Relaxed structures from a DFT study of gaseous In(acac)3; name: tris(acetylacetonato)indium

They can include metastable forms and fragments. An ion may have rearranged or come apart. Learned potentials proposed many of the starting structures.

The neutral form of In(acac)3 (15 C, 21 H, 1 In and 6 O atoms, singlet), relaxed in ωB97X-D3(BJ):
43
pbc="F F F"
In -0.044 0.002 -0.012
C 3.034 -3.173 -0.325
C 2.418 -1.797 -0.427
O 1.2 -1.732 -0.069
C 3.207 -0.729 -0.896
C 2.786 0.605 -1.061
C 3.771 1.624 -1.584
O 1.628 1.064 -0.812
H 2.946 -3.525 0.715
H 2.454 -3.867 -0.953
H 4.087 -3.192 -0.633
H 4.24 -0.957 -1.16
H 4.756 1.192 -1.802
H 3.878 2.426 -0.837
H 3.358 2.082 -2.496
C -2.633 3.502 -0.837
C -1.946 2.176 -1.068
O -1.229 1.774 -0.099
C -2.145 1.507 -2.291
C -1.587 0.268 -2.659
C -1.919 -0.312 -4.015
O -0.807 -0.445 -1.953
H -3.256 3.426 0.067
H -1.867 4.267 -0.641
H -3.255 3.813 -1.687
H -2.796 1.992 -3.019
H -0.982 -0.476 -4.569
H -2.586 0.333 -4.602
H -2.39 -1.296 -3.871
C -2.978 -2.211 2.462
C -1.804 -1.318 2.137
O -1.607 -1.13 0.896
C -1.042 -0.779 3.192
C 0.072 0.071 3.062
C 0.766 0.567 4.309
O 0.58 0.484 1.972
H -2.816 -3.193 1.991
H -3.887 -1.78 2.013
H -3.128 -2.341 3.542
H -1.348 -1.041 4.205
H 0.739 1.668 4.313
H 1.824 0.267 4.271
H 0.308 0.185 5.231

The cation of In(acac)3 (15 C, 21 H, 1 In and 6 O atoms, charge +1, doublet), relaxed in ωB97X-D3(BJ):
43
pbc="F F F"
In -0.079 0.409 -0.064
C -0.83 3.505 -3.035
C -1.114 2.504 -1.949
O -0.09 1.821 -1.578
C -2.416 2.387 -1.436
C -2.856 1.514 -0.424
C -4.3 1.53 -0.005
O -2.126 0.67 0.208
H -0.071 4.215 -2.67
H -1.726 4.054 -3.348
H -0.395 2.981 -3.9
H -3.168 3.045 -1.87
H -4.355 1.77 1.068
H -4.719 0.521 -0.134
H -4.897 2.253 -0.574
C 1.298 2.251 3.657
C 0.897 1.167 2.696
O 0.704 1.558 1.494
C 0.764 -0.16 3.158
C 0.433 -1.287 2.398
C 0.347 -2.635 3.062
O 0.186 -1.3 1.132
H 1.49 1.871 4.668
H 0.496 3.005 3.692
H 2.197 2.754 3.27
H 0.949 -0.326 4.219
H 0.994 -3.347 2.526
H 0.634 -2.604 4.12
H -0.687 -3.003 2.976
C -0.46 -3.445 -2.455
C 0.167 -2.245 -1.812
O -0.492 -1.226 -1.596
C 1.596 -2.338 -1.468
C 2.469 -1.205 -1.116
C 3.949 -1.438 -1.178
O 2.017 -0.107 -0.784
H -0.463 -4.275 -1.727
H -1.49 -3.216 -2.754
H 0.128 -3.774 -3.326
H 2.07 -3.319 -1.569
H 4.225 -2.213 -0.444
H 4.486 -0.508 -0.956
H 4.237 -1.813 -2.173

The anion of In(acac)3 (15 C, 21 H, 1 In and 6 O atoms, charge -1, doublet), relaxed in ωB97X-D3(BJ):
43
pbc="F F F"
In 0.471 0.264 -0.334
C 1.011 -4.097 0.396
C 0.689 -2.654 0.739
O 1.198 -1.793 -0.026
C -0.128 -2.391 1.863
C -0.459 -1.1 2.324
C -1.314 -0.964 3.571
O -0.113 -0.012 1.79
H 2.103 -4.209 0.317
H 0.584 -4.32 -0.595
H 0.617 -4.811 1.134
H -0.498 -3.246 2.433
H -1.537 -1.93 4.046
H -0.797 -0.309 4.289
H -2.256 -0.467 3.287
C -2.726 3.148 0.8
C -2.14 1.853 0.267
O -0.957 1.933 -0.156
C -2.945 0.691 0.278
C -2.544 -0.561 -0.234
C -3.526 -1.718 -0.194
O -1.418 -0.83 -0.732
H -2.14 3.456 1.68
H -3.786 3.055 1.08
H -2.611 3.932 0.036
H -3.957 0.777 0.678
H -3.622 -2.14 -1.206
H -3.102 -2.503 0.453
H -4.517 -1.427 0.182
C 2.067 0.901 -4.315
C 1.955 0.963 -2.814
O 0.856 0.345 -2.346
C 2.924 1.618 -2.037
C 3.007 1.785 -0.646
C 4.15 2.539 -0.016
O 2.131 1.314 0.258
H 1.183 1.364 -4.793
H 2.971 1.415 -4.683
H 2.098 -0.15 -4.662
H 3.744 2.07 -2.607
H 3.774 3.399 0.571
H 4.861 2.916 -0.769
H 4.702 1.892 0.693
